Relaxed structures: Cmcm CaPtO3(011) on I-42d CuGaS2(110)

2 cells of CaPtO3(011) on 2 of CuGaS2(110), with [100] along [1-11]; the film is strained by +4.9% and −3.2% in the plane and +0.0% along its normal. The learned potential PET-MAD placed the film on the substrate, for up to three pairs of terminations. DFT then relaxed up to 6 Å on each side of the interface, with the rest of the substrate held and the rest of the film rigid, and the same atoms of each slab alone.

The interface (32 Ca, 24 Cu, 24 Ga, 96 O, 32 Pt and 48 S atoms), relaxed in r2SCAN+rVV10:
256
Lattice="6.4373 0 0 2.3081 12.1945 0 0 0 60.48" pbc="T T F"
S 3.248 2.337 7.599
S 7.621 8.434 7.599
S 5.389 5.406 7.923
S 3.324 11.504 7.923
Ga 2.928 0.373 8.444
Ga 7.301 6.471 8.444
Cu 5.068 3.237 8.452
Cu 3.003 9.334 8.452
Cu 2.353 2.87 9.62
Cu 6.726 8.968 9.62
S 6.526 2.283 9.831
S 2.195 5.25 9.799
Ga 4.312 6.092 9.796
S 4.461 8.38 9.831
S 6.568 11.347 9.799
Ga 8.684 12.189 9.796
S 3.263 2.287 11.665
Ga 5.424 3.061 11.675
S 5.42 5.346 11.682
Cu 7.58 6.093 11.66
S 7.636 8.384 11.665
Ga 3.359 9.158 11.675
S 3.355 11.443 11.682
Cu 5.516 12.19 11.66
S 2.218 5.337 13.549
S 6.59 11.434 13.549
Cu 0 0 13.551
S 6.467 2.285 13.553
Ga 2.186 3.049 13.551
Cu 4.373 6.097 13.551
S 4.402 8.382 13.553
Ga 6.559 9.146 13.551
Ga 3.219 0 15.427
S 3.25 2.288 15.429
Cu 5.405 3.049 15.427
S 5.434 5.334 15.425
Ga 1.154 6.097 15.427
S 7.623 8.385 15.429
Cu 3.34 9.146 15.427
S 3.37 11.431 15.425
Ga 0 0 17.303
S 6.469 2.288 17.301
Cu 2.186 3.049 17.303
S 2.216 5.334 17.304
Ga 4.373 6.097 17.303
S 4.404 8.385 17.301
Cu 6.559 9.146 17.303
S 6.588 11.431 17.304
Cu 3.219 0 19.178
S 3.248 2.285 19.177
Ga 5.405 3.049 19.178
S 5.436 5.337 19.18
Cu 1.154 6.097 19.178
S 7.621 8.382 19.177
Ga 3.34 9.146 19.178
S 3.372 11.434 19.18
Cu 0 0 21.054
S 6.467 2.285 21.056
Ga 2.186 3.049 21.054
S 2.218 5.337 21.052
Cu 4.373 6.097 21.054
S 4.402 8.382 21.056
Ga 6.559 9.146 21.054
S 6.59 11.434 21.052
Ga 3.219 0 22.93
S 3.25 2.288 22.932
Cu 5.405 3.049 22.93
S 5.434 5.334 22.928
Ga 1.154 6.097 22.93
S 7.623 8.385 22.932
Cu 3.34 9.146 22.93
S 3.37 11.431 22.928
S 4.393 8.397 24.737
S 6.583 11.385 24.748
Ga 6.407 0.026 24.774
S 6.497 2.309 24.841
Cu 2.22 3.088 24.83
S 2.218 5.369 24.842
Ga 4.395 6.117 24.821
Cu 6.59 9.067 24.885
Cu 3.132 0.061 26.489
Ga 3.147 9.139 26.583
S 3.319 11.448 26.632
S 3.316 2.337 26.686
S 5.522 5.306 26.691
Ga 5.483 3.029 26.79
Cu 1.259 6.159 26.824
S 7.484 8.424 26.85
Cu 3.896 6.158 28.005
Cu 6.012 0.19 28.087
S 4.462 8.24 28.1
S 6.317 11.627 28.393
S 6.687 2.238 28.693
S 2.091 5.175 28.732
Ga 2.553 2.932 28.798
Ga 6.194 9.471 29.134
O 6.277 7.727 30.306
O 7.666 9.971 30.302
O 3.059 7.618 30.426
O 4.702 10.024 30.373
O 1.73 0.973 30.834
O 4.945 1.033 30.764
Pt 3.314 2.253 31.028
Pt 6.538 2.19 31.117
Ca 2.92 11.186 31.244
Ca 6.477 5.305 31.271
O 4.929 3.522 31.373
Ca 3.217 5.296 31.381
Pt 4.65 8.34 31.421
Pt 7.887 8.332 31.406
O 1.694 3.468 31.52
Ca 6.093 11.431 31.466
O 1.578 6.534 32.305
O 4.842 6.531 32.283
O 3.028 9.115 32.438
O 6.242 9.113 32.453
O 6.662 1.834 33.137
O 3.523 1.784 33.212
O 4.396 11.478 33.226
O 7.626 11.479 33.225
O 6.466 4.905 33.729
O 3.251 4.901 33.751
Ca 1.872 3.024 34.148
Pt 0.455 0.09 34.207
Ca 5.06 3.055 34.213
Pt 1.628 6.093 34.244
Pt 4.854 6.096 34.236
Pt 3.677 0.081 34.254
Ca 4.575 9.22 34.277
Ca 7.785 9.213 34.27
O 3.225 7.284 34.722
O 6.446 7.278 34.726
O 2.942 10.544 35.222
O 6.168 10.505 35.234
O 2.042 0.866 35.255
O 5.277 0.864 35.259
O 3.466 3.157 36.142
O 6.684 3.157 36.142
O 1.677 5.683 36.191
O 4.896 5.683 36.191
O 4.618 8.859 36.678
O 7.837 8.859 36.678
Ca 0.406 0.907 37.176
Ca 3.624 0.907 37.176
Pt 1.835 3.937 37.174
Pt 5.054 3.937 37.174
Ca 3.263 6.966 37.175
Ca 6.481 6.966 37.175
Pt 2.986 10.035 37.174
Pt 6.205 10.035 37.174
O 4.572 11.211 37.671
O 7.791 11.211 37.671
O 1.991 2.193 38.158
O 5.21 2.193 38.158
O 3.422 4.717 38.21
O 6.641 4.717 38.21
O 1.564 7.071 39.088
O 4.783 7.071 39.088
O 2.994 9.597 39.138
O 6.213 9.597 39.138
O 0.409 0.578 39.624
O 3.627 0.578 39.624
Pt 1.995 1.754 40.121
Pt 5.214 1.754 40.121
Ca 1.723 4.82 40.123
Ca 4.941 4.82 40.123
Pt 3.152 7.851 40.12
Pt 6.371 7.851 40.12
Ca 4.58 10.879 40.122
Ca 7.798 10.879 40.122
O 3.582 2.931 40.617
O 6.8 2.931 40.617
O 3.308 6.106 41.104
O 6.527 6.106 41.104
O 4.739 8.63 41.156
O 7.958 8.63 41.156
O 2.881 10.984 42.034
O 6.1 10.984 42.034
O 2.003 1.316 42.084
O 5.222 1.316 42.084
O 1.726 4.491 42.571
O 4.944 4.491 42.571
Ca 3.589 2.598 43.068
Ca 6.807 2.598 43.068
Pt 3.312 5.668 43.067
Pt 6.531 5.668 43.067
Ca 3.04 8.734 43.069
Ca 6.258 8.734 43.069
Pt 4.469 11.764 43.067
Pt 7.688 11.764 43.067
O 1.68 6.844 43.563
O 4.899 6.844 43.563
O 0.529 0.349 44.103
O 3.748 0.349 44.103
O 4.625 10.02 44.05
O 7.844 10.02 44.05
O 1.89 2.704 44.98
O 5.109 2.704 44.98
O 3.32 5.229 45.03
O 6.539 5.229 45.03
O 3.043 8.405 45.517
O 6.261 8.405 45.517
Ca 2.049 0.453 46.015
Ca 5.268 0.453 46.015
Pt 3.478 3.484 46.013
Pt 6.697 3.484 46.013
Ca 1.687 6.512 46.014
Ca 4.906 6.512 46.014
Pt 4.629 9.582 46.013
Pt 7.848 9.582 46.013
O 2.997 10.758 46.509
O 6.216 10.758 46.509
O 0.415 1.739 46.997
O 3.634 1.739 46.997
O 1.847 4.263 47.049
O 5.065 4.263 47.049
O 3.256 6.59 47.954
O 6.475 6.59 47.954
O 4.663 9.114 47.982
O 7.882 9.114 47.982
O 2.084 0.154 48.46
O 5.303 0.154 48.46
Pt 0.46 1.335 48.936
Pt 3.679 1.335 48.936
Ca 3.448 4.357 48.907
Ca 6.667 4.357 48.907
Pt 1.629 7.384 48.989
Pt 4.848 7.384 48.989
Ca 3.035 10.422 48.989
Ca 6.254 10.422 48.989
O 2.055 2.539 49.406
O 5.274 2.539 49.406
O 1.81 5.615 49.961
O 5.029 5.615 49.961
O 3.217 8.169 49.998
O 6.435 8.169 49.998
O 4.567 10.591 50.841
O 7.786 10.591 50.841
O 0.505 0.937 50.881
O 3.724 0.937 50.881
O 3.578 4.023 51.614
O 6.797 4.023 51.614
Ca 2.1 2.16 51.757
Ca 5.319 2.16 51.757
Pt 1.962 5.316 51.931
Pt 5.18 5.316 51.931
Pt 2.937 11.372 51.897
Pt 6.155 11.372 51.897
Ca 4.579 8.525 52.023
Ca 7.798 8.525 52.023
O 3.557 6.406 52.479
O 6.776 6.406 52.479
O 2.236 0.005 52.824
O 5.455 0.005 52.824
O 2.979 9.708 52.893
O 6.198 9.708 52.893

The strained slab of Cmcm CaPtO3(011) alone (32 Ca, 96 O and 32 Pt atoms), relaxed in r2SCAN+rVV10:
160
Lattice="6.4373 0 0 2.3081 12.1945 0 0 0 35.84" pbc="T T F"
O 4.606 9.992 6.644
O 7.825 9.992 6.644
O 3.051 7.51 6.71
O 6.27 7.51 6.71
O 1.695 1.114 7.028
O 4.913 1.114 7.028
Ca 3.005 11.177 7.475
Ca 6.223 11.177 7.475
Pt 3.276 2.188 7.593
Pt 6.495 2.188 7.593
Pt 4.656 8.322 7.632
Pt 7.875 8.322 7.632
Ca 3.179 5.318 7.74
Ca 6.397 5.318 7.74
O 1.67 3.476 7.912
O 4.889 3.476 7.912
O 1.553 6.537 8.625
O 4.771 6.537 8.625
O 3.02 9.102 8.68
O 6.238 9.103 8.68
O 4.378 11.534 9.51
O 7.597 11.534 9.51
O 3.51 1.851 9.6
O 6.729 1.851 9.6
O 3.226 4.937 10.101
O 6.445 4.937 10.101
Pt 0.438 0.086 10.544
Pt 3.657 0.086 10.544
Ca 4.557 9.241 10.514
Ca 7.776 9.241 10.514
Ca 1.86 3.112 10.591
Ca 5.078 3.112 10.591
Pt 1.605 6.137 10.572
Pt 4.824 6.137 10.572
O 3.201 7.327 11.043
O 6.419 7.327 11.043
O 2.93 10.536 11.536
O 6.148 10.536 11.536
O 2.029 0.862 11.59
O 5.247 0.862 11.59
O 3.446 3.198 12.469
O 6.665 3.198 12.469
O 1.657 5.724 12.519
O 4.876 5.724 12.519
O 4.598 8.899 13.006
O 7.817 8.899 13.006
Ca 0.386 0.947 13.504
Ca 3.605 0.947 13.504
Pt 1.815 3.978 13.502
Pt 5.034 3.978 13.502
Ca 3.243 7.006 13.503
Ca 6.461 7.006 13.503
Pt 2.967 10.076 13.502
Pt 6.185 10.076 13.502
O 4.553 11.252 13.998
O 7.771 11.252 13.998
O 1.971 2.233 14.485
O 5.19 2.233 14.485
O 3.402 4.758 14.537
O 6.621 4.758 14.537
O 1.544 7.112 15.416
O 4.763 7.112 15.416
O 2.974 9.637 15.465
O 6.193 9.637 15.465
O 0.389 0.618 15.952
O 3.607 0.618 15.952
Pt 1.976 1.795 16.448
Pt 5.194 1.795 16.448
Ca 1.703 4.861 16.45
Ca 4.922 4.861 16.45
Pt 3.132 7.892 16.448
Pt 6.351 7.892 16.448
Ca 4.56 10.92 16.449
Ca 7.779 10.92 16.449
O 3.562 2.971 16.944
O 6.78 2.971 16.944
O 3.288 6.147 17.432
O 6.507 6.147 17.432
O 4.719 8.671 17.484
O 7.938 8.671 17.484
O 1.983 1.357 18.411
O 5.202 1.357 18.411
O 2.861 11.025 18.362
O 6.08 11.025 18.362
O 1.706 4.532 18.898
O 4.925 4.532 18.898
Ca 3.569 2.639 19.395
Ca 6.788 2.639 19.395
Pt 3.293 5.709 19.394
Pt 6.511 5.709 19.394
Ca 3.02 8.775 19.396
Ca 6.239 8.775 19.396
Pt 4.449 11.805 19.394
Pt 7.668 11.805 19.394
O 1.66 6.885 19.89
O 4.879 6.885 19.89
O 0.51 0.39 20.43
O 3.728 0.39 20.43
O 4.606 10.06 20.378
O 7.824 10.06 20.378
O 1.871 2.744 21.308
O 5.089 2.744 21.308
O 3.3 5.27 21.357
O 6.519 5.27 21.357
O 3.023 8.445 21.844
O 6.242 8.445 21.844
Ca 2.029 0.494 22.342
Ca 5.248 0.494 22.342
Pt 3.458 3.524 22.34
Pt 6.677 3.524 22.34
Ca 1.667 6.553 22.341
Ca 4.886 6.553 22.341
Pt 4.61 9.622 22.34
Pt 7.828 9.622 22.34
O 2.977 10.799 22.836
O 6.196 10.799 22.836
O 0.396 1.78 23.324
O 3.614 1.78 23.324
O 1.827 4.304 23.376
O 5.045 4.304 23.376
O 3.236 6.631 24.281
O 6.455 6.631 24.281
O 4.644 9.155 24.309
O 7.862 9.155 24.309
O 2.065 0.195 24.787
O 5.283 0.195 24.787
Ca 3.429 4.398 25.235
Ca 6.647 4.398 25.235
Pt 0.44 1.375 25.263
Pt 3.659 1.375 25.263
Pt 1.609 7.425 25.316
Pt 4.828 7.425 25.316
Ca 3.015 10.463 25.317
Ca 6.234 10.463 25.317
O 2.036 2.58 25.733
O 5.254 2.58 25.733
O 1.79 5.656 26.289
O 5.009 5.656 26.289
O 3.197 8.21 26.325
O 6.416 8.21 26.325
O 0.485 0.977 27.209
O 3.704 0.977 27.209
O 4.547 10.631 27.169
O 7.766 10.631 27.169
O 3.558 4.064 27.941
O 6.777 4.064 27.941
Ca 2.08 2.2 28.084
Ca 5.299 2.2 28.084
Pt 2.917 11.413 28.224
Pt 6.136 11.413 28.224
Pt 1.942 5.357 28.259
Pt 5.161 5.357 28.259
Ca 4.559 8.565 28.351
Ca 7.778 8.565 28.351
O 3.537 6.447 28.806
O 6.756 6.447 28.806
O 2.216 0.045 29.151
O 5.435 0.045 29.151
O 2.959 9.749 29.221
O 6.178 9.749 29.221
